Relaxed point defects in FeAl4 (C2/c)

Each is one defect in a periodic cell, named by the atoms that it adds and removes. Nearby atoms may have rearranged, and its site needn't be the most stable one. Unless it was free, the lattice is the bulk crystal's, which may come from another functional.

One Fe vacancy (Al72Fe17, net moment 16.3 μB), relaxed in r2SCAN:
89
Lattice="7.8428 0 6.8601 0 -11.2889 0 19.7979 16.9334 0.0461" pbc="T T T"
Al 9.907 -2.803 0.048
Al 3.366 2.8 0.009
Al 16.506 14.102 0.047
Al 4.87 -5.003 0.283
Al 11.489 0.656 0.292
Al 18.156 6.394 0.39
Al 1.017 -3.326 0.53
Al 7.648 2.363 0.565
Al 14.292 7.977 0.585
Al 2.21 -6.019 0.762
Al 8.885 -0.327 0.832
Al 15.59 5.386 0.883
Al 20.587 7.443 0.909
Al 7.427 -3.825 0.973
Al 14.029 1.734 1.025
Fe 2.997 0.796 1.082
Fe 9.584 6.459 1.092
Fe 16.188 12.082 1.124
Al 3.877 -1.3 1.531
Al 10.451 4.311 1.527
Al 17.155 9.829 1.541
Fe 5.223 -3.187 1.739
Al 5.268 1.29 1.7
Fe 11.897 2.457 1.722
Al 11.852 6.935 1.761
Al 18.459 12.516 1.753
Al 6.669 -1.334 1.933
Al 13.243 4.345 1.93
Al 19.763 9.829 1.966
Al 3.091 -3.91 2.436
Fe 7.536 0.814 2.369
Fe 14.123 6.44 2.379
Fe 20.73 12.082 2.383
Al 9.693 1.819 2.488
Al 8.235 -5.971 2.629
Al 21.328 5.386 2.624
Al 16.33 7.443 2.598
Al 14.91 -0.375 2.699
Al 9.472 -3.281 2.896
Al 16.103 2.319 2.931
Al 22.626 7.977 2.922
Al 18.762 6.394 3.117
Al 5.631 -4.989 3.169
Al 12.25 0.641 3.178
Al 7.213 -8.447 3.413
Al 13.754 -2.844 3.451
Al 20.412 14.102 3.46
Al 8.801 -0.643 3.716
Al 15.384 4.994 3.732
Al 21.97 10.605 3.734
Al 4.948 -2.332 3.982
Al 11.575 3.281 3.99
Al 18.11 8.907 3.997
Al 6.177 0.353 4.218
Al 12.785 5.968 4.241
Al 19.341 11.492 4.175
Al 11.343 -1.799 4.425
Al 17.939 3.915 4.431
Fe 6.899 -6.431 4.475
Fe 13.529 -0.822 4.523
Fe 20.106 4.825 4.527
Al 24.553 9.479 4.474
Al 7.778 -4.323 4.922
Al 20.912 7.034 4.89
Al 14.379 1.334 4.963
Al 9.177 -6.97 5.093
Fe 9.153 -2.458 5.165
Al 15.786 -1.326 5.228
Fe 15.81 3.186 5.156
Al 22.38 4.45 5.184
Fe 22.38 8.829 5.184
Al 10.584 -4.311 5.358
Al 17.185 1.322 5.399
Al 23.849 7.034 5.477
Fe 11.434 -6.467 5.798
Fe 18.064 -0.786 5.846
Fe 24.654 4.825 5.841
Al 7.024 -1.729 5.89
Al 13.62 3.845 5.896
Al 20.207 9.479 5.893
Al 12.177 0.324 6.08
Al 18.786 5.997 6.103
Al 25.419 11.492 6.192
Al 13.387 -2.363 6.331
Al 20.015 3.313 6.339
Al 26.651 8.907 6.37
Al 9.579 -0.65 6.589
Al 16.162 5.001 6.605
Al 22.79 10.605 6.633

One Al vacancy (Al71Fe18, net moment 21 μB), relaxed in r2SCAN:
89
Lattice="7.8428 0 6.8601 0 -11.2889 0 19.7979 16.9334 0.0461" pbc="T T T"
Al 3.327 -8.455 0.041
Al 16.493 2.827 0.039
Al 9.945 8.476 0.024
Al 4.837 -4.981 0.318
Al 11.488 0.704 0.253
Al 18.073 6.322 0.302
Al 1.071 -3.289 0.515
Al 7.664 2.348 0.55
Al 14.148 7.937 0.523
Al 2.126 -6.01 0.784
Al 8.9 -0.357 0.815
Al 15.482 5.277 0.85
Al 7.438 -3.825 0.978
Al 14.047 1.789 1.012
Fe 2.981 0.811 1.108
Fe 9.585 6.452 1.123
Al 20.626 7.463 1.092
Fe 16.214 12.092 1.156
Al 3.918 -1.294 1.504
Al 5.302 1.306 1.641
Al 10.518 4.359 1.585
Fe 5.252 -3.18 1.75
Al 18.512 12.749 1.676
Fe 11.859 2.455 1.774
Al 11.847 6.941 1.78
Fe 18.449 8.055 1.781
Al 17.42 10.162 1.76
Al 6.723 -1.349 1.941
Al 13.323 4.28 1.997
Fe 7.554 0.847 2.376
Fe 14.138 6.485 2.394
Al 16.29 7.461 2.41
Fe 20.762 12.21 2.388
Al 3.112 -3.869 2.462
Al 9.718 1.783 2.466
Al 8.232 -5.926 2.675
Al 14.905 -0.316 2.704
Al 21.469 5.352 2.741
Al 9.44 -3.234 2.873
Al 16.061 2.414 2.893
Al 22.765 7.979 2.957
Al 5.653 -4.99 3.188
Al 12.258 0.618 3.162
Al 18.833 6.243 3.182
Al 7.208 -8.47 3.473
Al 13.823 -2.817 3.454
Al 20.465 2.82 3.552
Al 21.875 10.568 3.644
Al 8.823 -0.611 3.728
Al 15.435 5.038 3.745
Al 4.984 -2.355 3.998
Al 11.623 3.247 4.046
Al 19.287 11.434 3.994
Al 18.26 8.818 4.065
Al 6.171 0.277 4.172
Al 12.822 5.933 4.246
Fe 6.919 -6.472 4.532
Al 11.357 -1.767 4.455
Fe 13.527 -0.828 4.529
Al 17.97 3.877 4.485
Al 24.553 9.546 4.542
Fe 20.124 4.823 4.57
Al 20.878 7.09 4.867
Al 7.779 -4.293 4.965
Al 14.367 1.355 4.969
Al 9.219 -6.941 5.099
Fe 9.215 -2.435 5.136
Al 15.801 -1.313 5.22
Fe 15.822 3.2 5.163
Al 22.389 4.37 5.238
Fe 22.413 8.847 5.169
Al 10.555 -4.335 5.347
Al 17.166 1.306 5.363
Al 23.725 6.952 5.446
Fe 11.452 -6.441 5.816
Fe 18.086 -0.782 5.777
Fe 24.666 4.857 5.819
Al 7.015 -1.817 5.902
Al 13.624 3.84 5.947
Al 20.265 9.594 5.901
Al 12.166 0.378 6.071
Al 18.812 6.022 6.129
Al 25.399 11.661 6.146
Al 13.429 -2.334 6.36
Al 20.05 3.369 6.422
Al 26.736 9.1 6.536
Al 9.552 -0.625 6.6
Al 16.196 4.99 6.622
Al 22.864 10.569 6.685
